Relaxed structures from a DFT study of interstitial H near the interface of amorphous Al2O3 on amorphous InGaZnO4

They can include metastable forms and reference structures, such as a clean host or a free molecule. Learned potentials proposed many of the starting structures, and made any amorphous part.

A periodic cell (Al52Ga20HIn20O158Zn20, net moment 1 μB), relaxed in r2SCAN:
271
Lattice="11 0 0 0 11 0 0 0 25.6374" pbc="T T T"
O 7.591 9.493 0.223
O 0.293 9.923 0.249
Ga 8.312 3.786 0.341
In 2.594 3.952 0.495
Zn 6.948 0.259 0.675
Zn 3.571 0.542 0.674
O 5.723 7.205 0.671
Ga 5.706 5.315 1.086
O 8.975 5.358 1.127
In 3.59 7.522 1.077
O 1.403 7.725 1.135
In 9.423 9.095 1.062
O 5.86 3.236 1.178
In 10.963 6.152 1.183
O 3.852 5.397 1.309
O 3.099 2.204 1.639
O 9.101 2.682 1.619
O 3.359 9.814 1.589
Zn 0.006 2.897 1.651
O 0.422 0.976 1.75
Zn 1.483 9.644 1.85
O 0.946 4.478 2.186
O 5.832 0.29 2.344
O 9.66 7.559 2.549
O 8.814 10.604 2.474
Ga 5.815 2.12 2.576
O 6.4 5.557 2.877
Zn 8.46 5.832 2.988
Ga 10.387 0.305 3.102
O 4.304 7.699 3.092
Ga 2.854 2.026 3.436
Zn 8.866 2.879 3.521
O 0.421 9.733 3.508
In 4.291 9.88 3.483
O 1.061 6.719 3.713
O 7.176 2.083 3.826
O 4.606 2.681 3.893
Zn 4.998 4.692 3.987
Ga 1.347 4.874 3.979
Ga 10.75 7.99 3.987
O 2.92 0.357 4.145
In 7.396 10.919 4.137
O 9.365 4.55 4.276
Zn 2.884 7.12 4.277
In 6.04 7.32 4.298
O 1.641 3.003 4.365
O 10.115 1.467 4.5
O 6.046 9.384 4.452
O 3.213 5.188 4.57
O 7.938 6.889 5.006
Zn 1.625 10.197 5.045
O 2.973 8.834 5.135
Ga 5.714 2.414 5.512
O 6.178 4.221 5.54
O 8.778 10.062 5.494
Zn 0.123 2.954 5.664
O 10.662 8.122 5.787
O 6.585 0.883 5.943
O 0.853 4.905 5.901
In 8.281 4.981 5.979
O 5.063 6.821 6.128
In 2.793 4.042 6.386
In 9.776 0.545 6.508
O 4.138 2.323 6.59
In 8.673 8.236 6.609
Zn 0.287 6.526 6.747
O 0.834 10.745 6.733
In 3.88 8.286 6.946
O 9.715 2.632 7.032
Zn 2.732 0.926 7.11
O 1.489 2.522 7.178
O 4.14 10.391 7.316
Zn 5.647 5.386 7.376
O 9.404 6.294 7.398
O 1.745 7.671 7.613
In 6.348 10.817 7.675
O 7.424 4.428 7.807
O 7.03 8.804 7.799
Ga 0.808 9.282 7.891
O 3.994 4.506 8.035
O 8.428 0.408 8.157
In 8.079 2.551 8.522
O 6.066 1.875 8.645
Ga 4.401 2.709 8.558
O 10.109 9.033 8.613
In 0.24 3.045 8.802
Zn 8.533 5.511 9.039
O 3.318 1.164 9.118
O 4.189 8.316 9.055
Ga 3.865 10.21 9.226
O 5.924 6.106 9.264
O 1.944 9.754 9.345
O 10.938 1.103 9.519
Zn 2.245 7.588 9.581
O 9.437 3.806 9.652
In 6.303 8.14 9.66
O 5.688 10.386 9.815
O 1.688 3.892 10.008
In 9.346 10.932 10.015
Zn 1.634 0.511 10.108
Ga 9.984 7.896 10.132
O 8.313 7.065 10.228
Ga 4.688 5.277 10.328
O 4.533 3.411 10.383
O 0.481 6.91 10.374
Zn 6.097 1.266 10.554
O 8.05 1.514 10.587
O 3.197 6.395 10.759
Ga 2.875 2.998 11.192
O 9.758 9.361 11.3
In 1.196 5.314 11.601
O 2.175 1.389 11.691
In 9.19 2.845 11.725
O 3.391 9.351 11.807
O 5.902 8.473 11.948
O 5.437 5.917 12.007
Zn 7.529 6.275 11.969
Ga 4.227 7.499 11.96
O 5.206 1.216 12.232
O 10.965 3.654 12.263
O 8.125 4.532 12.391
Zn 5.008 10.318 12.373
O 2.832 4.223 12.538
O 10.11 1.042 12.736
Ga 0.931 1.256 13.024
Ga 9.803 8.939 13.104
O 8.31 7.746 13.211
Ga 2.295 9.109 13.305
Zn 4.352 4.891 13.42
O 0.551 8.271 13.408
O 3.265 7.348 13.495
O 0.576 5.606 13.637
Ga 5.925 2.032 13.675
O 7.781 2.173 13.743
Ga 6.697 8.43 13.757
O 1.539 10.743 13.889
O 5.874 3.837 14.013
Al 7.755 4.051 14.047
O 6.255 10.185 14.047
Al 0.067 3.982 14.057
O 0.981 2.489 14.339
Al 0.652 6.98 14.643
O 9.499 9.932 14.601
In 9.313 1.066 14.77
O 9.439 3.776 14.836
O 7.481 5.575 15.024
O 3.13 9.233 15.09
O 5.745 7.6 15.208
O 4.135 5.693 15.335
Al 3.656 7.506 15.313
O 5.317 1.444 15.363
O 10.217 7.235 15.616
Al 1.959 10.44 15.626
O 1.985 6.775 15.733
Al 6.186 10.924 15.652
O 3.079 3.399 15.825
Al 5.839 5.676 15.808
Al 8.649 6.489 16.046
Al 1.418 2.516 16.079
O 0.672 4.261 16.073
Al 2.46 5.048 16.078
Al 9.843 8.974 16.075
O 7.827 0.31 16.202
O 2.258 0.993 16.306
Al 4.603 2.755 16.404
O 8.192 8.244 16.354
O 0.491 9.663 16.36
O 10.541 1.864 16.483
Al 9.826 3.569 16.662
O 5.755 4.092 16.766
O 5.536 9.745 16.778
Al 6.514 8.21 16.916
O 8.079 2.8 17.243
O 8.935 5.137 17.186
O 3.972 7.659 17.286
O 6.661 6.38 17.352
Al 7.285 4.317 17.621
O 2.748 10.164 17.705
Al 7.896 1.14 17.759
Al 4.205 9.305 17.844
O 4.303 1.932 17.923
O 2.528 5.208 17.852
Al 2.645 1.052 18.141
O 1.549 2.58 18.057
Al 1.009 9.583 18.07
Al 2.747 6.872 18.332
O 10.322 3.51 18.498
O 10.198 9.086 18.525
O 6.482 0.524 18.632
Al 10.892 1.785 18.619
Al 1.162 4.302 18.642
O 1.387 7.946 18.556
O 9.327 0.789 18.737
O 6.728 8.491 18.698
O 0.872 0.203 18.824
O 0.125 5.746 18.885
Al 7.207 6.786 19.135
Al 9.461 5.047 19.209
O 7.475 4.741 19.331
O 8.947 6.838 19.314
Al 10.705 7.436 19.259
Al 5.119 1.519 19.471
O 4.551 9.342 19.632
Al 9.493 10.275 19.64
Al 6.379 9.963 19.779
O 3.333 0.899 19.889
O 3.46 6.738 19.949
O 5.952 6.395 20.34
H 8.07 1.482 20.442
O 0.445 1.924 20.438
O 1.877 4.247 20.352
O 5.956 2.827 20.457
O 8.005 10.095 20.481
Al 0.978 0.21 20.711
Al 4.843 7.766 20.743
Al 6.156 4.639 20.793
O 5.569 0.349 20.865
O 9.776 4.729 20.943
O 2.07 9.768 20.851
Al 3.764 10.483 20.942
O 0.111 7.493 20.991
Al 2.949 5.479 21.068
O 10.443 10.384 21.08
Al 1.29 3.002 21.482
O 6.191 8.776 21.472
O 4.382 4.594 21.654
Al 6.637 1.668 21.801
Al 0.059 5.802 21.802
Al 1.667 8.184 21.773
O 3.611 8.242 22.01
Al 7.594 9.608 22.13
O 1.819 6.287 22.16
O 8.288 2.416 22.325
O 7.195 4.887 22.307
Al 8.894 4.252 22.419
O 1.003 0.485 22.53
O 2.694 2.467 22.504
O 0.422 3.976 22.647
O 3.874 10.941 22.755
Al 4.159 3.366 22.913
Al 10.613 10.258 22.872
O 7.002 0.109 22.98
O 9.067 9.093 22.997
O 5.628 2.394 23.12
O 9.785 5.959 23.085
Al 2.476 0.861 23.305
O 0.769 8.87 23.277
O 5.032 6.461 23.63
Al 4.156 7.933 23.638
Al 6.584 5.777 23.721
Al 5.367 10.852 23.726
Al 9.287 7.481 23.772
Al 8.746 1.769 23.921
O 10.021 0.553 24.205
O 7.59 7.18 24.201
O 9.339 3.582 24.265
O 5.374 9.146 24.252
Al 0.127 3.947 24.35
O 4.08 3.481 24.682
O 2.839 8.069 24.769
O 2.163 0.535 24.967
Al 5.733 2.654 25.021
Al 1.055 8.407 25.017
O 6.71 4.624 25.107
O 5.213 0.821 25.224
O 7.517 1.963 25.199
O 1.015 5.168 25.225
O 10.278 7.673 25.236
Al 6.567 8.239 25.206
O 0.621 2.588 25.358
Al 0.465 0.753 25.517

A periodic cell (Al52Ga20HIn20O158Zn20, net moment 1 μB), relaxed in r2SCAN:
271
Lattice="11 0 0 0 11 0 0 0 25.6374" pbc="T T T"
O 7.582 9.48 0.217
O 0.285 9.913 0.22
Ga 8.291 3.753 0.313
In 2.562 3.954 0.5
O 5.677 7.172 0.606
Zn 6.988 0.255 0.741
Zn 3.56 0.547 0.708
Ga 5.685 5.297 1.074
O 8.947 5.344 1.063
In 3.567 7.518 1.096
O 1.388 7.719 1.131
In 9.418 9.092 1.058
O 5.856 3.239 1.175
In 10.939 6.144 1.179
O 3.832 5.387 1.312
O 3.084 2.216 1.649
O 9.091 2.679 1.605
O 3.333 9.815 1.601
O 0.396 0.967 1.733
Zn 10.995 2.897 1.658
Zn 1.455 9.647 1.847
O 0.932 4.489 2.174
O 5.804 0.306 2.362
O 8.755 10.636 2.416
O 9.636 7.547 2.533
Ga 5.776 2.139 2.584
O 6.386 5.575 2.846
Zn 8.428 5.83 2.934
Ga 10.333 0.313 3.072
O 4.282 7.707 3.095
Ga 2.825 2.052 3.449
Zn 8.846 2.904 3.51
O 0.369 9.742 3.485
In 4.244 9.895 3.508
O 1.043 6.74 3.71
O 7.149 2.123 3.819
O 4.576 2.715 3.896
Zn 4.967 4.73 3.964
Ga 1.323 4.897 3.978
Ga 10.714 7.992 3.985
In 7.343 10.949 4.13
O 2.883 0.387 4.167
O 9.362 4.59 4.229
O 1.589 3.031 4.336
Zn 2.863 7.143 4.306
In 6.024 7.346 4.295
O 10.083 1.491 4.456
O 6 9.411 4.474
O 3.189 5.21 4.578
O 7.923 6.928 4.993
Zn 1.567 10.217 5.036
O 2.939 8.871 5.136
O 8.752 10.078 5.435
Ga 5.707 2.474 5.504
O 6.162 4.283 5.512
Zn 0.125 2.978 5.653
O 10.648 8.167 5.786
O 6.554 0.929 5.937
O 0.843 4.945 5.914
In 8.291 5.021 5.944
O 5.028 6.869 6.12
In 9.746 0.573 6.439
In 2.786 4.129 6.432
O 4.136 2.409 6.604
In 8.635 8.275 6.582
O 0.801 10.795 6.732
Zn 0.272 6.572 6.752
In 3.873 8.35 6.949
O 9.722 2.66 7.001
Zn 2.73 0.98 7.085
O 1.497 2.56 7.16
Zn 5.661 5.438 7.33
O 4.117 10.462 7.33
O 9.384 6.347 7.383
O 1.735 7.723 7.616
In 6.317 10.881 7.684
O 7.414 4.457 7.766
O 7.018 8.882 7.811
Ga 0.791 9.328 7.879
O 8.418 0.456 8.105
O 4.019 4.58 8.089
In 8.074 2.583 8.469
O 6.063 1.913 8.646
Ga 4.4 2.748 8.555
O 10.1 9.09 8.64
In 0.241 3.086 8.766
Zn 8.495 5.563 8.999
O 3.278 1.242 9.144
O 4.179 8.39 9.07
O 5.957 6.172 9.22
Ga 3.838 10.292 9.239
O 1.92 9.822 9.347
O 9.423 3.852 9.59
Zn 2.252 7.675 9.576
O 10.86 1.24 9.703
In 6.305 8.203 9.665
O 1.739 3.916 9.942
O 5.628 10.477 9.889
In 9.313 10.905 9.937
Zn 1.572 0.555 10.128
Ga 9.991 7.929 10.147
Ga 4.681 5.31 10.21
O 8.331 7.089 10.235
O 4.564 3.435 10.387
O 0.513 6.979 10.39
Zn 6.085 1.373 10.583
O 8.044 1.503 10.585
O 3.208 6.432 10.729
Ga 2.881 2.981 11.135
O 9.807 9.401 11.324
In 1.29 5.379 11.527
In 9.273 2.843 11.566
O 2.181 1.391 11.727
O 5.453 5.944 11.932
Zn 7.536 6.243 11.915
Ga 4.238 7.548 11.925
O 5.903 8.509 11.927
O 3.384 9.383 11.855
O 0.019 3.714 12.089
O 5.247 1.315 12.308
O 8.174 4.487 12.339
Zn 5.038 10.387 12.317
O 2.817 4.2 12.496
O 10.139 1.193 12.86
Ga 0.983 1.267 13.1
Ga 9.803 8.909 13.101
O 8.312 7.728 13.186
Zn 4.308 4.977 13.278
Ga 2.295 9.102 13.341
O 3.304 7.323 13.48
O 0.553 8.254 13.486
O 0.689 5.581 13.657
Ga 6.694 8.415 13.722
Ga 5.91 2.156 13.762
Al 0.103 3.966 13.813
O 7.749 2.263 13.971
Al 7.914 4.084 14.017
O 6.267 10.175 14.017
O 1.525 10.742 13.964
O 5.875 4.012 14.06
O 1.074 2.606 14.352
O 9.489 9.911 14.604
Al 0.662 6.936 14.696
In 9.294 1.043 14.809
O 9.607 3.892 14.787
O 7.565 5.566 14.977
O 3.115 9.193 15.118
O 5.75 7.529 15.152
O 4.124 5.649 15.302
Al 3.708 7.474 15.295
O 5.283 1.429 15.389
Al 5.852 5.383 15.499
Al 6.163 10.888 15.613
O 10.204 7.16 15.671
Al 1.943 10.386 15.696
O 2.021 6.753 15.772
O 3.094 3.359 15.91
Al 9.828 8.915 16.043
Al 1.447 2.508 16.11
Al 2.554 5.047 16.114
Al 8.595 6.459 16.131
O 7.776 0.32 16.22
O 2.208 0.957 16.374
O 10.5 1.927 16.426
O 0.793 4.276 16.412
O 8.171 8.229 16.372
O 0.459 9.613 16.418
Al 4.58 2.668 16.494
Al 10.081 3.714 16.578
O 5.768 4 16.716
O 5.544 9.695 16.736
Al 6.454 8.097 16.891
O 8.9 4.981 17.137
O 6.768 6.277 17.333
O 4.079 7.644 17.307
O 7.793 2.667 17.728
Al 7.197 4.38 17.659
O 2.742 10.097 17.728
Al 7.787 0.913 17.858
O 2.731 5.204 17.894
Al 4.252 9.307 17.864
O 4.261 1.866 18.011
O 1.493 2.539 18.146
Al 1 9.499 18.132
Al 2.594 0.976 18.219
H 8.672 2.843 18.232
Al 2.865 6.872 18.364
O 10.025 3.328 18.509
O 1.415 7.832 18.535
Al 1.353 4.307 18.587
O 10.249 8.995 18.639
O 6.37 0.34 18.688
O 9.305 0.663 18.723
Al 10.852 1.732 18.698
O 6.72 8.417 18.696
O 0.868 0.163 18.848
O 0.13 5.573 18.85
Al 7.232 6.738 19.154
Al 10.751 7.308 19.247
Al 9.461 4.943 19.264
O 8.99 6.74 19.264
O 7.472 4.728 19.376
Al 5.079 1.413 19.556
O 4.551 9.28 19.664
Al 9.493 10.189 19.695
Al 6.363 9.857 19.849
O 3.304 0.785 19.966
O 3.481 6.725 20.016
O 1.93 4.216 20.345
O 5.962 6.344 20.351
O 0.422 1.884 20.483
O 5.982 2.739 20.469
O 7.993 10.093 20.523
Al 0.976 0.164 20.747
Al 6.154 4.576 20.806
Al 4.872 7.706 20.797
O 2.003 9.674 20.82
O 5.573 0.287 20.951
O 9.786 4.652 20.984
O 0.129 7.368 20.98
Al 3.717 10.325 21.03
Al 2.976 5.443 21.106
O 10.431 10.362 21.124
Al 1.313 2.979 21.476
O 6.231 8.716 21.481
O 4.398 4.523 21.648
Al 6.599 1.612 21.843
Al 1.642 8.127 21.781
Al 0.081 5.729 21.865
O 3.633 8.34 22.007
O 1.867 6.271 22.198
Al 7.6 9.587 22.177
O 8.257 2.314 22.255
O 7.183 4.832 22.31
Al 8.85 4.161 22.417
O 2.699 2.426 22.497
O 1.03 0.416 22.552
O 0.503 3.984 22.652
O 3.862 10.906 22.808
Al 4.149 3.326 22.931
Al 10.612 10.219 22.906
O 7.017 0.081 23.042
O 9.071 9.051 23.015
O 5.607 2.347 23.147
O 9.794 5.917 23.113
Al 2.479 0.845 23.337
O 0.755 8.81 23.272
O 5.022 6.471 23.479
Al 4.152 7.943 23.64
Al 6.557 5.763 23.698
Al 9.28 7.437 23.79
Al 5.362 10.846 23.776
Al 8.7 1.699 23.88
O 10.007 0.525 24.188
O 9.321 3.525 24.186
O 7.571 7.156 24.189
Al 0.101 3.941 24.34
O 5.379 9.131 24.253
O 4.059 3.47 24.688
O 2.835 8.05 24.766
O 2.155 0.551 24.995
Al 5.717 2.642 25.041
Al 1.048 8.38 25.022
O 6.671 4.601 25.072
O 7.511 1.957 25.192
O 0.988 5.165 25.213
O 10.267 7.657 25.244
Al 6.569 8.227 25.207
O 5.209 0.814 25.264
O 0.585 2.584 25.347
Al 0.447 0.751 25.517

A periodic cell (Al52Ga20HIn20O158Zn20, net moment 1 μB), relaxed in r2SCAN:
271
Lattice="11 0 0 0 11 0 0 0 25.6374" pbc="T T T"
O 7.574 9.503 0.213
O 0.281 9.92 0.212
Ga 8.283 3.772 0.338
In 2.543 3.955 0.537
O 5.674 7.171 0.608
Zn 6.998 0.283 0.73
Zn 3.56 0.552 0.707
Ga 5.67 5.297 1.105
O 8.949 5.349 1.096
In 3.558 7.522 1.087
O 1.38 7.729 1.124
In 9.413 9.097 1.053
O 5.84 3.235 1.181
In 10.939 6.151 1.199
O 3.818 5.396 1.316
O 9.074 2.668 1.603
O 3.337 9.807 1.581
O 0.394 0.963 1.731
O 3.075 2.208 1.657
Zn 10.976 2.886 1.66
Zn 1.457 9.657 1.841
O 0.927 4.468 2.176
O 5.801 0.299 2.335
O 8.766 10.634 2.417
O 9.636 7.556 2.53
Ga 5.776 2.127 2.587
O 6.377 5.559 2.865
Zn 8.431 5.835 2.974
Ga 10.345 0.302 3.083
O 4.285 7.697 3.085
Ga 2.826 2.033 3.457
Zn 8.847 2.886 3.518
O 0.38 9.732 3.485
In 4.253 9.877 3.492
O 1.034 6.716 3.68
O 7.153 2.096 3.812
O 4.577 2.693 3.901
Zn 4.973 4.708 4
Ga 1.315 4.875 3.985
Ga 10.722 7.984 3.979
O 2.884 0.357 4.145
In 7.359 10.93 4.127
O 9.367 4.564 4.242
Zn 2.857 7.12 4.276
In 6.021 7.328 4.304
O 1.593 3.009 4.352
O 6.014 9.392 4.449
O 10.087 1.476 4.467
O 3.184 5.193 4.576
O 7.93 6.891 4.98
Zn 1.582 10.193 5.04
O 2.942 8.838 5.124
O 8.765 10.059 5.438
Ga 5.694 2.435 5.516
O 6.167 4.238 5.529
Zn 0.115 2.964 5.671
O 10.654 8.136 5.779
O 6.549 0.89 5.925
O 0.837 4.926 5.907
In 8.288 4.985 5.961
O 5.041 6.831 6.127
In 2.776 4.093 6.427
In 9.755 0.55 6.459
O 4.119 2.361 6.598
In 8.649 8.245 6.577
O 0.817 10.767 6.735
Zn 0.273 6.547 6.76
In 3.859 8.303 6.941
O 9.703 2.641 7.01
Zn 2.712 0.947 7.106
O 1.481 2.544 7.181
O 4.117 10.414 7.321
Zn 5.653 5.404 7.362
O 9.386 6.315 7.39
O 1.734 7.691 7.618
In 6.321 10.831 7.664
O 7.411 4.433 7.787
O 7.017 8.828 7.786
Ga 0.798 9.303 7.893
O 8.412 0.418 8.112
O 4.005 4.535 8.072
In 8.07 2.552 8.485
O 6.058 1.871 8.628
Ga 4.397 2.717 8.552
O 10.101 9.053 8.629
In 0.233 3.058 8.803
Zn 8.51 5.523 9.015
O 3.297 1.192 9.136
O 4.178 8.335 9.056
Ga 3.846 10.236 9.229
O 5.942 6.122 9.261
O 1.929 9.78 9.357
O 10.897 1.156 9.615
O 9.412 3.812 9.627
Zn 2.253 7.628 9.584
In 6.302 8.158 9.644
O 5.653 10.403 9.856
In 9.323 10.889 9.948
O 1.736 3.878 9.978
Zn 1.603 0.529 10.126
Ga 9.988 7.888 10.129
O 8.319 7.059 10.237
Ga 4.688 5.274 10.286
O 4.575 3.401 10.384
O 0.502 6.928 10.38
Zn 6.09 1.301 10.546
O 8.045 1.484 10.58
O 3.206 6.403 10.754
Ga 2.908 2.97 11.165
O 9.763 9.354 11.306
In 1.28 5.332 11.548
In 9.199 2.833 11.65
O 2.196 1.379 11.721
O 3.401 9.347 11.821
Zn 7.52 6.235 11.926
O 5.443 5.911 11.993
Ga 4.236 7.493 11.965
O 5.912 8.465 11.968
O 10.968 3.701 12.131
O 5.232 1.218 12.252
Zn 5.054 10.316 12.3
O 8.151 4.51 12.407
O 2.865 4.205 12.508
O 10.152 1.135 12.805
Ga 0.979 1.285 13.075
Ga 9.816 8.883 13.081
O 8.326 7.681 13.243
Ga 2.315 9.134 13.314
Zn 4.379 4.867 13.392
O 0.588 8.259 13.399
O 3.282 7.354 13.513
Ga 5.945 2.03 13.692
O 0.689 5.562 13.655
Ga 6.717 8.418 13.74
O 7.799 2.176 13.832
Al 0.036 3.973 13.868
O 1.531 10.753 13.936
O 5.892 3.836 14.015
Al 7.783 4.032 14.059
O 6.281 10.165 14.054
O 1.034 2.606 14.338
Al 0.721 6.963 14.615
O 9.509 9.899 14.565
In 9.329 1.029 14.776
O 9.523 3.876 14.819
O 7.485 5.51 15.112
O 3.124 9.227 15.12
O 5.789 7.578 15.244
O 4.141 5.694 15.337
Al 3.658 7.503 15.321
O 5.342 1.437 15.387
O 10.268 7.225 15.561
Al 6.208 10.913 15.644
Al 1.954 10.428 15.667
O 3.095 3.395 15.848
Al 5.825 5.686 15.832
O 2.002 6.769 15.771
Al 8.734 6.457 15.991
Al 9.861 8.951 16.02
Al 1.432 2.518 16.095
Al 2.508 5.049 16.112
O 7.856 0.246 16.215
O 2.273 0.99 16.314
O 10.571 1.857 16.419
Al 4.615 2.743 16.416
O 0.738 4.253 16.392
O 8.24 8.184 16.368
O 0.471 9.658 16.402
Al 9.903 3.567 16.637
O 5.753 4.092 16.773
O 5.553 9.748 16.782
Al 6.546 8.212 16.893
O 8.114 2.792 17.114
O 9.001 5.146 17.179
O 4.003 7.666 17.301
O 6.676 6.344 17.444
Al 7.356 4.344 17.455
Al 7.932 1.149 17.722
O 2.736 10.153 17.719
Al 4.213 9.319 17.838
O 4.304 1.934 17.941
O 2.631 5.216 17.886
O 1.561 2.523 18.11
Al 0.99 9.562 18.114
Al 2.652 1.037 18.159
Al 2.781 6.883 18.346
O 10.314 3.465 18.505
Al 1.165 4.305 18.483
O 6.513 0.588 18.64
O 1.399 7.928 18.587
O 10.187 9.056 18.607
O 9.33 0.812 18.746
Al 10.912 1.775 18.687
O 6.787 8.571 18.675
O 0.856 0.176 18.868
O 0.132 5.739 18.856
Al 7.211 6.926 19.139
Al 9.529 4.986 19.204
O 7.632 4.389 19.265
Al 10.698 7.409 19.279
O 8.909 6.732 19.355
Al 5.117 1.52 19.477
H 7.469 3.489 19.615
O 4.583 9.347 19.629
Al 9.487 10.303 19.665
Al 6.394 10.018 19.776
O 3.356 0.867 19.901
O 3.504 6.738 19.969
O 1.84 4.258 20.304
O 6.001 6.318 20.288
O 0.428 1.9 20.488
O 6.011 2.855 20.467
O 7.993 10.195 20.518
Al 0.959 0.188 20.751
Al 4.865 7.748 20.76
O 2.048 9.744 20.843
O 5.592 0.377 20.873
Al 5.98 4.651 20.977
O 9.774 4.68 20.954
Al 2.891 5.479 21.034
O 0.082 7.459 21.005
Al 3.743 10.434 20.963
O 10.426 10.368 21.111
O 6.247 8.725 21.427
Al 1.283 3.03 21.458
O 4.295 4.565 21.672
Al 0.049 5.779 21.829
Al 1.639 8.181 21.779
Al 6.59 1.645 21.867
O 3.635 8.302 21.995
Al 7.586 9.618 22.142
O 1.825 6.311 22.154
O 8.244 2.356 22.263
O 7.159 4.872 22.332
Al 8.858 4.231 22.417
O 2.661 2.45 22.495
O 1.004 0.432 22.56
O 0.472 4.022 22.65
O 3.875 10.946 22.759
Al 10.593 10.242 22.9
O 6.95 0.095 23.006
Al 4.082 3.361 22.971
O 9.046 9.084 23.005
O 5.584 2.437 23.124
O 9.744 5.949 23.074
Al 2.466 0.851 23.32
O 0.746 8.841 23.273
O 5.027 6.445 23.489
Al 4.141 7.91 23.627
Al 6.57 5.783 23.757
Al 9.268 7.471 23.778
Al 5.334 10.825 23.779
Al 8.725 1.765 23.89
O 9.992 0.549 24.188
O 9.319 3.566 24.196
O 7.57 7.182 24.214
O 5.355 9.117 24.248
Al 0.108 3.95 24.345
O 4.032 3.48 24.717
O 2.821 8.031 24.748
O 2.16 0.552 24.982
Al 5.704 2.657 25.04
Al 1.038 8.386 25.016
O 6.674 4.61 25.103
O 5.194 0.831 25.235
O 7.5 1.974 25.175
O 0.981 5.175 25.224
O 10.261 7.664 25.23
Al 6.557 8.247 25.224
O 0.58 2.586 25.344
Al 0.45 0.753 25.511
